Relaxed structures: P63/mmc BN(0001) on Fm-3m PbS(100)

10 cells of BN(0001) on 3 of PbS(100), with [1-100] along [011]; the film is strained by +0.8% and −3.0% in the plane and −0.2% along its normal. The learned potential PET-MAD placed the film on the substrate, for up to three pairs of terminations. DFT then relaxed up to 6 Å on each side of the interface, with the rest of the substrate held and the rest of the film rigid, and the same atoms of each slab alone.

The strained slab of P63/mmc BN(0001) alone (60 B and 60 N atoms), relaxed in r2SCAN+rVV10:
120
Lattice="4.2033 0 0 0 12.6099 0 0 0 30.24" pbc="T T F"
B 0.206 1.201 6.866
N 2.995 1.201 6.868
N 0.893 2.462 6.868
B 2.307 2.461 6.866
B 0.206 3.723 6.866
N 2.995 3.722 6.868
N 0.894 4.983 6.868
B 2.308 4.984 6.866
B 0.206 6.245 6.866
N 2.995 6.245 6.868
N 0.893 7.506 6.868
B 2.308 7.506 6.866
B 0.206 8.767 6.866
N 2.995 8.767 6.868
N 0.893 10.027 6.868
B 2.307 10.028 6.866
B 0.206 11.289 6.866
N 2.995 11.288 6.868
N 0.894 12.55 6.868
B 2.308 12.55 6.866
N 0.228 1.215 10.175
B 3.017 1.215 10.176
B 0.915 2.476 10.176
N 2.329 2.476 10.175
N 0.228 3.737 10.175
B 3.017 3.737 10.176
B 0.915 4.998 10.176
N 2.329 4.998 10.175
N 0.228 6.259 10.175
B 3.017 6.259 10.176
B 0.915 7.52 10.175
N 2.329 7.52 10.175
N 0.227 8.781 10.175
B 3.017 8.781 10.176
B 0.915 10.042 10.176
N 2.329 10.042 10.175
N 0.227 11.303 10.175
B 3.017 11.303 10.176
B 0.915 12.564 10.176
N 2.329 12.563 10.175
B 0.217 1.22 13.507
N 3.007 1.22 13.507
N 0.905 2.481 13.507
B 2.319 2.481 13.507
B 0.217 3.742 13.507
N 3.007 3.741 13.507
N 0.905 5.003 13.507
B 2.319 5.003 13.507
B 0.217 6.264 13.507
N 3.007 6.263 13.507
N 0.905 7.524 13.507
B 2.319 7.525 13.507
B 0.217 8.786 13.507
N 3.007 8.786 13.507
N 0.905 10.046 13.507
B 2.319 10.047 13.507
B 0.217 11.308 13.507
N 3.007 11.307 13.507
N 0.905 12.569 13.507
B 2.319 12.569 13.507
N 0.218 1.221 16.736
B 3.008 1.221 16.736
B 0.906 2.482 16.736
N 2.32 2.482 16.736
N 0.218 3.743 16.736
B 3.008 3.743 16.736
B 0.906 5.004 16.736
N 2.32 5.004 16.736
N 0.218 6.265 16.736
B 3.008 6.265 16.736
B 0.906 7.526 16.736
N 2.32 7.526 16.736
N 0.218 8.787 16.736
B 3.008 8.787 16.736
B 0.906 10.048 16.736
N 2.32 10.048 16.736
N 0.218 11.309 16.736
B 3.008 11.309 16.736
B 0.906 12.57 16.736
N 2.32 12.57 16.736
B 0.202 1.206 20.061
N 2.991 1.206 20.061
N 0.889 2.467 20.061
B 2.303 2.467 20.061
B 0.202 3.728 20.061
N 2.991 3.728 20.061
N 0.889 4.989 20.061
B 2.303 4.989 20.061
B 0.202 6.25 20.061
N 2.991 6.25 20.061
N 0.889 7.511 20.061
B 2.303 7.511 20.061
B 0.202 8.772 20.061
N 2.991 8.771 20.061
N 0.889 10.033 20.061
B 2.303 10.033 20.061
B 0.202 11.294 20.061
N 2.991 11.293 20.061
N 0.889 12.555 20.061
B 2.303 12.555 20.061
N 0.243 1.22 23.374
B 3.033 1.22 23.375
B 0.931 2.481 23.375
N 2.345 2.481 23.374
N 0.243 3.742 23.374
B 3.033 3.742 23.375
B 0.931 5.003 23.375
N 2.345 5.003 23.374
N 0.243 6.264 23.374
B 3.033 6.264 23.375
B 0.931 7.525 23.375
N 2.345 7.525 23.374
N 0.243 8.786 23.374
B 3.033 8.786 23.375
B 0.931 10.047 23.375
N 2.345 10.047 23.374
N 0.243 11.308 23.374
B 3.033 11.308 23.375
B 0.931 12.569 23.375
N 2.345 12.569 23.374
